Relaxed structures: amorphous SiO2/HfO2 with an oxide layer of 75% Mo and 25% Sm

Each slab has the added oxide between SiO2 below and HfO2 above. Learned potentials melted, quenched and relaxed it. DFT then relaxed only its middle, for up to 12 steps.

A slab (Hf24Mo6O117Si24Sm2), relaxed in r2SCAN:
173
Lattice="10.5 0 0 0 10.5 0 0 0 31" pbc="T T F"
O 8.393 4.509 5.342
O 8.244 7.063 5.332
O 7.973 9.884 5.416
O 0.347 5.81 5.553
O 7.394 2.097 5.684
O 5.726 4.216 5.817
O 3.001 4.612 5.846
Si 9.213 5.822 5.868
O 9.852 1.128 6.02
Si 7.237 3.66 6.12
Si 8.248 0.815 6.192
Si 8.273 8.459 6.173
O 0.649 3.451 6.263
Si 1.443 4.853 6.356
O 4.195 2.248 6.453
Si 4.308 3.884 6.54
O 9.821 8.393 6.61
Si 0.405 1.994 6.9
O 1.873 1.411 7.151
O 1.326 9.439 7.42
Si 3.43 1.327 7.54
O 9.158 5.789 7.495
O 7.431 8.527 7.588
O 3.8 10.243 7.645
O 7.784 0.582 7.746
O 7.485 3.846 7.733
O 1.698 5.361 7.887
Si 0.031 8.687 8.013
O 4.382 4.26 8.144
O 3.086 7.684 8.207
O 10.147 2.132 8.296
Si 2.68 9.255 8.268
Si 8.338 4.94 8.591
Si 7.905 9.722 8.627
Si 1.965 6.646 8.826
O 0.535 7.417 8.883
O 3.798 1.893 9.013
O 9.495 9.501 8.957
Si 4.25 3.358 9.502
O 9.357 4.184 9.588
Si 9.786 2.649 9.736
O 7.622 5.908 9.709
O 2.372 9.609 9.859
O 7.003 9.732 9.916
O 5.647 3.322 10.315
O 2.506 6.242 10.268
O 8.62 1.751 10.409
O 0.6 2.571 10.645
O 3.115 3.797 10.569
Si 7.612 6.144 11.331
Si 7.078 9.317 11.47
Si 1.974 9.557 11.451
O 7.494 7.747 11.575
O 0.917 0.228 11.803
Si 2.563 6.75 11.792
O 1.503 8.011 11.827
Si 5.957 3.618 11.893
Si 8.318 1.533 11.998
O 6.46 5.174 11.963
O 5.605 9.456 12.011
Si 0.706 1.817 12.068
Si 2.991 3.791 12.182
O 7.992 10.446 12.223
O 8.899 5.748 12.305
O 3.967 7.374 12.293
O 7.078 2.531 12.358
O 3.197 9.879 12.445
O 1.959 2.644 12.734
O 4.526 3.541 12.709
O 2.444 5.31 12.654
O 9.721 1.926 12.771
Si 4.389 8.871 12.872
Mo 9.264 6.281 14.085
O 0.455 6.66 14.131
O 4.791 8.78 14.391
O 8.278 7.673 14.457
O 6.562 3.219 14.925
O 1.855 9.016 15.18
O 9.058 5.108 15.361
O 2.115 3.434 15.537
Sm 2.212 5.79 15.48
O 6.325 5.848 15.61
Sm 6.282 8.046 15.757
O 4.169 4.461 16.105
O 3.045 0.973 16.23
Mo 6.087 4.185 16.214
Mo 1.731 10.124 16.469
O 0.155 0.37 16.565
Mo 3.251 2.769 16.712
O 3.481 7.158 16.742
O 10.249 8.053 16.757
O 0.853 5.472 17.064
O 9.836 2.802 17.162
O 5.116 2.596 17.254
O 7.713 8.802 17.36
O 7.306 3.941 17.571
Hf 9.698 4.677 17.584
O 5.135 9.001 17.604
O 2.115 9.398 18.046
O 7.405 0.856 18.068
Mo 9.27 8.083 18.138
O 2.464 3.016 18.22
Hf 9.363 1.327 18.313
O 5.41 6.262 18.332
O 8.708 6.37 18.273
Mo 4.206 7.477 18.333
O 9.619 9.852 18.843
Hf 6.45 2.563 19.036
Hf 6.538 9.659 18.956
O 0.695 1.211 19.352
O 0.225 7.788 19.516
O 10.441 4.453 19.555
O 2.933 7.175 19.614
O 5.175 3.885 19.677
O 5.571 0.789 19.843
O 8.396 2.566 19.796
O 7.727 8.377 19.94
O 5.185 8.283 20.005
Hf 0.945 9.752 19.974
Hf 1.368 2.898 20.238
Hf 1.061 6.203 20.481
O 2.402 4.687 20.562
O 7.577 5.179 20.674
O 2.854 9.843 20.845
Hf 6.775 6.902 20.956
O 2.998 2.259 21.088
Hf 9.089 4.068 21.314
Hf 4.2 4.177 21.343
Hf 4.348 0.79 21.488
Hf 3.706 8.079 21.564
O 0.094 9.973 21.636
O 4.887 6.203 21.669
O 0.21 2.772 21.797
O 10.218 5.697 21.847
O 5.325 2.557 21.925
O 1.889 7.141 22.022
O 5.081 9.548 22.219
O 7.112 7.07 22.867
O 8.91 3.834 23.3
O 9.529 7.947 23.277
O 3.869 4.357 23.488
O 3.886 0.978 23.648
O 6.5 0.976 23.597
O 9.207 1.08 23.626
O 6.397 4.422 23.607
O 3.936 7.827 23.612
Hf 10.294 9.887 23.562
O 1.114 4.45 23.831
Hf 0.445 6.446 23.814
Hf 5.376 2.704 23.984
Hf 5.482 6.237 24.014
Hf 0.044 2.648 24.091
O 1.186 0.791 24.155
Hf 5.283 9.916 24.327
O 1.208 8.395 24.361
Hf 8.057 7.659 24.685
O 6.082 8.185 24.816
Hf 7.968 4.351 25.009
O 9.361 6.083 25.021
Hf 2.662 4.453 25.133
O 8.796 9.558 25.124
Hf 7.836 1.037 25.162
Hf 2.762 1.173 25.295
Hf 2.902 7.8 25.27
O 4.009 2.774 25.524
O 6.73 2.789 25.492
O 6.931 6.024 25.511
O 4.087 6.065 25.533
O 9.205 2.707 25.643
O 1.633 6.208 25.575
O 1.531 2.783 25.696
O 3.463 9.754 25.719
O 6.22 0.094 25.902

A slab (Hf24Mo6O117Si24Sm2), relaxed in r2SCAN:
173
Lattice="10.5 0 0 0 10.5 0 0 0 30" pbc="T T F"
O 4.413 2.258 5.016
O 3.94 5.146 5.066
O 2.058 3.404 5.205
O 4.41 7.723 5.32
O 5.436 10.142 5.407
O 2.868 0.084 5.477
O 1.858 6.798 5.475
O 9.622 7.086 5.524
Si 3.628 3.621 5.55
O 0.536 1.276 5.713
O 7.02 7.79 5.682
Si 4.308 0.776 5.765
Si 3.434 6.524 5.802
O 0.703 9.109 5.894
O 10.113 3.799 6.046
Si 5.616 8.594 5.971
Si 0.883 2.815 6.134
O 7.891 5.193 6.155
Si 0.564 7.515 6.152
Si 1.424 10.497 6.213
Si 8.194 6.815 6.276
Si 8.693 3.921 6.819
O 8.135 2.381 6.867
O 3.928 3.719 7.139
O 4.317 1.161 7.356
O 3.536 6.479 7.412
O 5.439 8.671 7.588
O 1.507 2.741 7.65
O 0.491 7.145 7.748
O 1.609 0.13 7.835
O 6.822 0.281 7.884
O 8.406 7.182 7.856
Si 4.563 2.6 8.093
Si 7.302 1.797 8.151
O 6.127 2.892 8.191
O 8.848 4.271 8.38
Si 1.221 1.483 8.637
Si 6.03 9.64 8.738
O 10.135 1.561 8.829
Si 9.74 7.282 8.795
Si 3.655 6.537 8.995
O 5.229 6.569 9.486
O 9.833 8.744 9.495
O 4.096 2.652 9.61
O 2.763 7.758 9.636
O 7.821 1.714 9.699
O 3.057 5.202 9.708
O 7.073 8.92 9.739
O 4.821 10.161 9.707
Si 8.817 4.694 9.93
O 9.686 6.097 9.937
O 1.864 1.579 10.118
Si 9.347 1.808 10.213
O 7.295 5.014 10.417
O 9.471 3.383 10.726
Si 3.171 2.223 10.837
Si 6.034 5.976 10.788
Si 9.978 9.364 10.994
O 9.851 0.519 11.107
Si 2.365 7.97 11.214
Si 3.275 5.103 11.322
Si 4.566 10.129 11.325
Si 7.101 8.721 11.352
O 0.909 8.705 11.484
O 3.93 1.089 11.729
O 2.82 3.568 11.704
O 4.884 5.197 11.655
O 6.608 7.213 11.667
O 8.643 8.916 11.834
O 3.506 8.987 11.769
O 2.511 6.46 11.898
O 6.033 9.798 11.976
O 7.509 4.478 13.779
O 9.116 7.553 14.147
O 4.929 3.146 14.319
O 2.729 4.644 14.435
O 4.678 9.497 14.526
O 0.45 9.814 14.714
Mo 6.276 4.255 14.895
O 1.346 7.25 14.866
O 1.545 2.319 14.973
O 5.575 5.884 15.05
Mo 3.185 2.867 15.239
Mo 9.567 8.815 15.172
O 8.194 10.044 15.329
O 7.607 2.439 15.376
Mo 1.946 5.827 15.613
O 3.682 1.167 15.79
Mo 4.767 9.759 16.171
O 0.575 5.005 16.345
Sm 1.484 0.446 16.425
Mo 7.934 1.13 16.43
O 6.144 0.463 16.565
O 9.736 1.237 16.706
O 3.335 6.308 16.683
O 5.737 8.327 16.713
O 3.207 3.595 16.813
O 6.367 4.266 16.792
O 9.81 8.307 16.875
O 3.104 9.29 16.883
Hf 5.402 6.205 17.14
O 7.706 1.845 18.145
Sm 10.107 3.419 18.24
O 7.083 6.739 18.261
O 1.547 2.035 18.353
O 1.159 10.002 18.609
O 4.695 2.243 18.695
O 4.748 4.85 18.661
O 4.582 7.422 18.703
O 1.226 7.497 18.716
O 8.146 9.672 18.682
O 8.157 4.393 18.796
O 1.379 4.67 18.809
O 4.758 9.929 18.767
Hf 6.389 3.428 18.922
Hf 10.046 8.715 18.872
Hf 2.995 3.403 19.017
Hf 2.901 8.636 19.02
Hf 6.369 8.58 19.044
O 9.866 1.856 19.941
O 9.628 7.171 20.021
Hf 1.18 0.883 20.15
Hf 8.181 0.716 20.16
Hf 4.725 0.852 20.209
Hf 8.074 5.871 20.16
Hf 1.091 6.033 20.202
Hf 4.624 6.108 20.326
O 6.551 1.957 20.383
O 2.914 1.971 20.494
O 2.897 7.21 20.527
O 6.343 4.643 20.644
O 6.41 7.262 20.591
O 2.888 9.942 20.596
O 9.965 9.905 20.624
O 3.039 4.664 20.689
O 9.941 4.772 20.678
O 6.459 9.942 20.665
O 1.177 0.579 22.32
O 4.678 0.576 22.317
O 8.179 0.576 22.317
O 1.177 5.829 22.327
O 4.677 5.827 22.322
O 8.182 5.826 22.325
O 1.18 3.303 22.52
O 4.678 3.302 22.518
O 8.181 3.301 22.517
O 8.184 8.55 22.517
O 1.18 8.551 22.517
O 4.68 8.55 22.514
Hf 2.929 4.417 22.81
Hf 6.431 4.415 22.808
Hf 9.93 4.417 22.811
Hf 2.93 9.666 22.802
Hf 6.432 9.664 22.802
Hf 9.931 9.666 22.804
Hf 1.179 1.829 23.905
Hf 4.679 1.827 23.903
Hf 8.18 1.827 23.904
Hf 1.18 7.082 23.91
Hf 4.68 7.08 23.906
Hf 8.182 7.079 23.908
O 2.932 0.535 24.273
O 6.43 0.535 24.271
O 9.927 0.534 24.276
O 2.928 2.975 24.333
O 6.43 2.975 24.331
O 9.93 2.974 24.333
O 2.935 5.786 24.282
O 6.427 5.787 24.277
O 9.928 5.784 24.285
O 2.929 8.228 24.33
O 6.432 8.227 24.329
O 9.932 8.226 24.333

A slab (Hf24Mo6O117Si24Sm2), relaxed in r2SCAN:
173
Lattice="10.5 0 0 0 10.5 0 0 0 31" pbc="T T F"
O 3.448 8.718 5.437
O 0.634 7.739 5.592
O 6.03 9.548 5.567
O 8.596 8.468 5.925
O 4.009 0.845 6.033
Si 4.506 9.771 6.148
O 7.993 0.663 6.198
Si 2.166 7.961 6.163
O 9.42 3.087 6.317
Si 7.485 9.611 6.339
O 9.349 5.873 6.408
O 2.666 6.396 6.389
O 3.148 3.468 6.5
Si 9.773 7.464 6.481
O 10.472 0.589 6.583
Si 9.185 1.55 6.876
Si 3.411 1.947 7.096
Si 9.834 4.478 7.122
Si 2.521 4.906 7.097
O 0.948 4.583 7.271
O 1.863 9.152 7.277
Si 1.078 0.036 7.638
O 4.611 9.432 7.746
O 2.069 1.305 7.754
O 7.209 9.273 7.902
O 10.144 7.732 8.058
O 4.399 2.02 8.393
O 8.902 1.745 8.476
O 3.348 5.159 8.454
O 9.188 4.302 8.61
Si 5.838 8.989 8.7
O 0.243 10.16 8.978
O 5.655 7.423 9.089
Si 8.659 3.016 9.385
Si 10.282 8.649 9.426
O 7.07 3.12 9.543
Si 3.904 2.368 9.898
O 2.615 3.351 9.988
Si 2.928 4.96 10.047
O 5.828 9.795 10.097
O 8.861 8.576 10.235
Si 5.509 6.592 10.491
O 3.686 0.988 10.623
O 0.889 8.236 10.599
O 6.582 5.389 10.693
O 4.1 5.86 10.69
O 9.357 2.924 10.829
O 4.892 3.265 10.81
Si 6.386 3.783 10.835
O 1.74 5.455 11.063
Si 5.835 9.278 11.637
O 5.646 7.671 11.676
O 1.888 10.366 11.845
Si 8.642 8.669 11.857
Si 1.001 9.063 12.026
Si 3.372 0.455 12.103
O 7.077 3.167 12.164
O 7.333 9.558 12.21
Si 8.696 3.092 12.292
O 9.974 9.406 12.422
O 4.605 9.936 12.442
O 8.497 7.182 12.485
Si 1.63 5.424 12.691
O 9.07 4.508 12.914
O 9.165 1.737 13.087
O 0.322 6.287 13.068
O 3.316 1.532 13.272
O 1.565 3.922 13.251
Si 9.26 6.042 13.33
O 1.702 8.489 13.35
O 2.773 6.188 13.615
Si 2.461 7.564 14.395
Hf 2.472 2.743 14.52
O 6.558 8.165 14.746
Mo 9.678 1.195 14.777
O 8.893 6.136 14.886
O 3.802 8.254 14.958
O 0.935 1.397 15.084
O 3.979 3.563 15.214
O 9.255 10.125 15.209
O 8.741 2.235 15.782
O 1.483 7.445 15.766
Mo 5.402 7.845 15.907
O 5.112 6.14 16.002
O 1.784 3.909 16.709
Hf 8.305 5.688 16.652
O 6.949 4.305 16.775
O 6.891 0.727 17.135
O 4.024 1.382 17.084
Sm 4.729 4.021 17.136
O 7.191 7.33 17.22
O 5.03 9.241 17.194
Mo 0.782 8.01 17.385
O 9.598 4.372 17.453
O 0.566 9.755 17.468
O 9.708 7.226 17.833
Mo 5.319 0.486 17.852
Sm 7.992 2.646 17.944
O 10.33 2.029 17.982
Mo 0.797 3.64 18.128
O 3.982 5.747 18.514
O 1.913 7.722 18.63
O 5.718 2.452 18.724
Hf 0.717 0.574 19.2
O 1.962 2.684 19.192
Hf 7.734 7.402 19.159
O 0.698 5.014 19.341
O 7.57 5.465 19.435
O 5.79 7.661 19.552
O 5.405 0.063 19.67
O 2.486 0.08 19.815
O 7.939 1.913 20.14
Mo 4.171 6.418 20.121
O 0.198 9.412 20.292
O 7.859 9.064 20.388
O 0.185 1.796 20.692
Hf 5.88 1.96 20.746
O 2.593 6.032 20.81
O 5.265 5.368 20.936
O 9.146 6.815 20.988
O 4.062 2.517 21.093
O 3.953 8.286 21.057
Hf 5.913 9.017 21.175
Hf 0.451 5.57 21.266
Hf 2.125 9.118 21.262
Hf 2.207 2.173 21.418
Hf 7.544 5.384 21.469
O 9.33 4.28 21.589
Hf 8.984 2.175 21.762
Hf 9.372 8.904 21.779
O 6.797 3.509 21.934
O 6.223 0.346 22.026
O 1.369 3.874 22.028
O 0.881 7.566 22.013
O 6.663 7.304 22.058
O 1.736 0.307 22.171
O 9.267 0.261 22.237
O 2.648 2.066 23.671
O 7.897 2.055 23.672
O 2.65 5.554 23.665
O 7.899 5.558 23.669
O 2.65 9.057 23.67
O 7.9 9.052 23.671
O 0.12 2.06 23.862
O 5.372 2.055 23.864
O 0.123 5.558 23.858
O 5.374 5.555 23.861
O 0.125 9.06 23.864
O 5.374 9.054 23.862
Hf 1.241 7.306 24.149
Hf 1.238 0.311 24.154
Hf 6.489 0.304 24.155
Hf 1.241 3.809 24.152
Hf 6.489 3.806 24.154
Hf 6.492 7.304 24.155
Hf 3.904 2.057 25.253
Hf 9.154 2.057 25.255
Hf 3.905 5.554 25.25
Hf 9.157 5.555 25.252
Hf 3.905 9.054 25.252
Hf 9.155 9.055 25.253
O 2.611 0.312 25.624
O 7.861 0.306 25.625
O 2.612 3.812 25.627
O 7.864 3.809 25.625
O 2.613 7.306 25.621
O 7.864 7.307 25.628
O 5.051 0.303 25.677
O 10.302 0.308 25.68
O 5.054 3.805 25.678
O 10.305 3.807 25.677
O 5.054 7.304 25.678
O 10.305 7.305 25.674

A slab (Hf24Mo6O117Si24Sm2), relaxed in r2SCAN:
173
Lattice="10.5 0 0 0 10.5 0 0 0 30" pbc="T T F"
O 6.463 9.793 5.049
O 0.962 0.732 5.103
O 8.982 10.395 5.11
O 3.79 0.089 5.331
O 8.366 7.775 5.287
O 9.45 2.54 5.351
O 7.145 3.904 5.43
Si 7.912 9.303 5.628
Si 9.97 1.032 5.71
O 9.337 5.275 5.66
O 4.889 5.607 5.733
O 4.597 8.189 5.777
Si 5.062 9.721 5.887
Si 2.286 0.317 5.967
O 4.737 3.018 5.973
Si 8.681 3.822 5.998
Si 5.747 4.28 6.165
Si 9.066 6.73 6.342
Si 4.341 6.861 6.638
O 0.046 7.358 6.672
O 1.889 9.407 6.678
O 2.49 1.681 6.84
O 2.732 6.909 6.983
Si 3.699 2.698 7.163
Si 1.471 7.931 7.236
O 9.979 0.842 7.326
O 7.829 9.237 7.262
O 5.452 10.163 7.426
O 8.748 3.639 7.618
O 8.011 6.479 7.601
O 3.157 4.156 7.703
O 6.177 4.528 7.716
O 5.326 6.929 7.948
O 0.675 4.201 8.342
Si 6.609 5.971 8.322
Si 6.807 9.943 8.316
O 4.516 2.015 8.382
O 7.747 0.697 8.828
Si 9.392 0.796 8.83
O 1.106 8.061 8.825
Si 9.725 3.674 8.893
Si 2.18 4.308 8.984
O 9.808 2.195 9.529
O 6.652 8.963 9.552
O 10.188 10.148 9.626
Si 4.143 2.392 9.914
O 2.638 3.057 9.938
O 2.501 5.625 9.895
O 6.562 5.81 9.925
O 9.132 4.613 10.065
Si 0.636 8.929 10.115
O 5.324 3.398 10.347
O 2.058 9.358 10.789
O 4.088 1.14 10.89
Si 5.871 4.763 10.982
O 4.739 8.302 11.033
Si 6.262 8.904 11.114
O 10.187 8.197 11.233
Si 2.984 5.78 11.461
Si 8.72 4.632 11.639
O 4.55 5.42 11.662
Si 3.275 8.704 11.665
O 7.504 8.132 11.833
O 6.121 10.377 11.765
O 7.142 4.364 11.92
O 2.673 7.244 12.066
O 9.122 6.065 12.212
Si 9.018 7.669 12.224
Si 4.711 0.533 12.259
O 1.974 4.776 12.275
O 9.675 3.549 12.413
O 3.669 9.865 12.744
O 1.687 2.052 12.789
Mo 0.923 3.508 13.099
O 4.914 1.698 13.347
O 9.307 8.014 13.819
O 4.766 7.299 14.091
O 6.261 9.905 14.284
O 4.686 4.201 14.469
O 10.371 1.59 14.724
O 1.014 3.936 14.772
Mo 4.788 2.607 15.046
O 7.746 5.911 15.09
O 3.104 1.979 15.284
Mo 8.66 7.28 15.445
O 6.413 1.741 15.526
O 2.579 6.028 15.482
Mo 3.85 7.282 15.519
O 3.005 8.849 15.695
Mo 6.661 10.392 15.836
O 7.507 8.495 16.089
O 8.41 0.373 16.318
Mo 9.916 1.51 16.363
Sm 2.576 0.276 16.72
Sm 2.437 4.139 16.685
O 9.848 6.814 16.675
O 9.279 3.094 16.821
O 4.671 3.113 16.906
O 4.911 6.803 16.896
O 5.218 10.135 16.89
O 0.368 10.427 17.041
O 1.065 2.281 17.365
O 1.021 4.949 18.411
O 3.594 1.146 18.605
O 6.274 1.403 18.729
O 3.654 4.851 18.661
O 6.204 4.926 18.727
O 1.002 8.315 18.684
O 8.959 8.376 18.725
O 9.32 1.344 18.779
Hf 10.2 3.312 18.81
O 8.998 4.968 18.754
O 6.235 8.409 18.793
O 3.73 8.494 18.77
Hf 5.185 3.201 18.934
Hf 10.255 6.66 18.866
Hf 10.227 9.925 18.95
Hf 5.088 6.695 18.962
Hf 5.165 10.126 19.105
O 1.343 3.037 20.106
O 1.343 10.322 20.129
Hf 7.76 1.417 20.218
Hf 2.388 4.899 20.196
Hf 7.65 4.931 20.25
Hf 2.399 8.359 20.201
Hf 2.56 1.416 20.309
Hf 7.659 8.369 20.277
O 1.266 6.568 20.381
O 6.632 3.147 20.457
O 6.532 6.644 20.512
O 6.618 10.186 20.535
O 3.902 3.094 20.625
O 9.148 3.168 20.64
O 3.789 6.622 20.628
O 9.1 6.686 20.655
O 9.122 10.11 20.703
O 3.863 10.183 20.742
O 7.969 1.403 22.342
O 7.97 4.899 22.342
O 7.972 8.397 22.34
O 2.716 1.397 22.356
O 2.717 4.887 22.363
O 2.719 8.385 22.356
O 5.24 1.399 22.54
O 5.242 4.897 22.546
O 5.243 8.395 22.536
O 10.498 8.399 22.547
O 10.494 1.399 22.552
O 10.495 4.897 22.555
Hf 4.122 3.147 22.842
Hf 9.379 3.149 22.834
Hf 4.125 6.645 22.841
Hf 9.38 6.649 22.83
Hf 4.126 10.145 22.833
Hf 9.381 10.149 22.831
Hf 1.462 1.395 23.943
Hf 6.71 1.399 23.925
Hf 1.46 4.894 23.947
Hf 6.714 4.899 23.927
Hf 1.462 8.394 23.941
Hf 6.713 8.398 23.922
O 2.753 3.139 24.32
O 8.001 3.153 24.299
O 2.752 6.643 24.315
O 8.002 6.653 24.294
O 2.753 10.14 24.304
O 8.001 10.149 24.292
O 0.31 3.146 24.371
O 5.561 3.149 24.361
O 0.309 6.649 24.367
O 5.562 6.652 24.361
O 0.311 10.147 24.369
O 5.562 10.149 24.355

A slab (Hf24Mo6O117Si24Sm2), relaxed in r2SCAN:
173
Lattice="10.5 0 0 0 10.5 0 0 0 31" pbc="T T F"
O 3.967 4.629 5.391
O 3.258 1.998 5.626
O 1.226 3.705 5.682
O 4.621 7.228 5.724
Si 2.859 3.557 5.986
O 6.643 5.344 6.054
Si 5.016 5.669 6.138
O 9.304 4.615 6.434
O 6.356 9.007 6.388
O 3.869 9.921 6.443
O 9.648 1.973 6.455
O 8.404 7.239 6.492
O 8.76 9.915 6.615
Si 10.417 3.417 6.665
Si 4.815 8.59 6.658
Si 8.084 5.656 6.819
Si 3.644 0.997 6.873
Si 7.81 8.662 7.02
Si 8.967 0.831 7.403
O 5.014 1.647 7.462
O 2.965 3.715 7.597
O 4.716 5.544 7.716
O 2.458 1.23 8.015
O 7.546 1.38 7.962
O 0.539 3.223 8.184
O 4.599 8.04 8.187
O 8.011 5.58 8.447
O 2.336 6.853 8.371
Si 2.073 2.758 8.55
Si 6.07 1.26 8.609
Si 3.93 6.607 8.614
O 9.85 0.458 8.698
O 7.625 8.585 8.654
O 5.637 10.237 8.977
O 10.43 6.488 9.171
O 0.984 8.976 9.263
Si 1.215 7.4 9.41
Si 9.03 5.875 9.731
Si 6.479 9.03 9.729
O 5.833 2.34 9.782
Si 0.239 10.276 9.873
O 2.312 3.217 10.088
O 3.975 6.036 10.112
O 0.964 1.001 10.539
O 9.28 4.558 10.561
O 5.628 8.022 10.626
O 8.506 7.08 10.767
O 1.709 7.111 10.94
O 8.357 1.43 10.953
O 9.933 9.452 11.035
O 7.484 9.481 11.088
Sm 10.107 2.682 11.285
Si 5.708 2.362 11.379
Si 3.031 6.335 11.409
Si 2.773 3.362 11.639
Si 8.836 8.439 11.551
Si 7.533 0.484 11.89
O 5.956 0.857 11.933
O 4.252 2.81 11.865
O 6.034 5.765 11.869
O 6.778 3.312 12.131
O 2.663 4.912 12.071
Si 5.51 7.301 12.12
O 3.906 7.234 12.409
O 1.751 2.611 12.627
Si 6.659 4.718 12.898
O 8.958 8.395 13.133
O 8.11 0.38 13.37
O 6.277 7.887 13.358
O 9.873 2.961 13.629
O 7.969 5.173 13.673
O 0.327 0.301 13.88
O 5.504 4.477 14.115
Hf 1.17 2.105 14.489
Mo 9.321 10.198 14.648
Sm 7.871 7.331 14.803
O 3.317 2.635 14.923
Mo 9.497 4.231 15.036
O 6.116 1.701 15.094
O 9.852 5.93 15.09
Mo 4.993 3.13 15.225
O 9.67 8.723 15.475
O 7.167 9.708 15.556
O 0.543 3.491 15.771
O 9.378 0.833 16.024
O 1.785 0.775 16.061
O 8.195 3.878 16.068
Si 6.321 0.41 16.197
O 4.704 0.291 16.614
O 5.059 3.699 16.809
O 0.872 7.191 17.101
Mo 3.04 0.821 17.32
O 3.445 6.208 17.343
O 8.283 6.846 17.267
O 7.059 0.992 17.505
O 5.846 7.511 17.931
Hf 8.906 0.654 18.084
O 2.854 2.399 18.147
Mo 10.097 7.136 18.162
O 9.456 8.994 18.295
O 9.557 2.395 18.482
Si 7.206 6.78 18.461
O 2.701 10.134 18.456
Mo 4.478 6.369 18.638
O 9.956 5.371 18.664
O 6.438 5.369 18.855
O 4.141 4.854 19.667
O 7.887 7.368 19.83
O 3.873 7.615 19.765
O 0.327 7.534 19.907
O 8.109 0.169 19.975
Hf 9.868 3.696 20.004
O 0.424 10.33 19.994
O 0.955 2.372 20.124
O 4.509 2.401 20.127
Hf 2.657 3.357 20.084
O 7.866 3.019 20.249
Hf 6.045 3.762 20.285
Hf 9.465 9.158 20.485
O 1.408 4.879 20.597
O 5.296 10.096 21.084
O 9.374 5.289 21.362
Hf 4.198 8.527 21.546
Hf 0.91 0.9 21.585
Hf 8.047 1.375 21.613
Hf 0.714 6.459 21.593
Hf 4.336 1.157 21.698
O 6.355 5.026 21.663
Hf 7.702 6.432 21.716
O 2.749 10.337 21.724
O 2.641 2.486 22.002
O 9.687 2.495 21.982
O 6.15 2.254 22.076
O 2.41 7.595 22.106
O 6.018 7.743 22.115
O 9.496 7.742 22.106
O 9.539 10.451 22.087
O 0.808 1.232 23.758
O 4.312 1.233 23.762
O 7.809 1.234 23.761
O 0.81 6.482 23.758
O 4.312 6.483 23.761
O 7.805 6.483 23.763
O 0.812 3.758 23.953
O 4.313 3.76 23.953
O 7.807 3.76 23.955
O 0.81 9.009 23.953
O 4.313 9.009 23.954
O 7.808 9.011 23.952
Hf 2.562 2.644 24.241
Hf 6.06 2.642 24.245
Hf 9.559 2.644 24.242
Hf 2.56 7.895 24.239
Hf 6.061 7.892 24.243
Hf 9.559 7.895 24.242
Hf 0.812 5.229 25.341
Hf 4.312 5.229 25.344
Hf 7.809 5.229 25.346
Hf 0.811 10.482 25.342
Hf 4.313 10.479 25.345
Hf 7.811 10.48 25.345
O 2.557 1.275 25.715
O 6.064 1.273 25.721
O 9.562 1.274 25.717
O 2.558 6.523 25.711
O 6.06 6.522 25.719
O 9.562 6.521 25.712
O 2.563 4.081 25.768
O 6.059 4.079 25.776
O 9.56 4.08 25.768
O 2.563 9.334 25.766
O 6.061 9.33 25.772
O 9.559 9.332 25.768
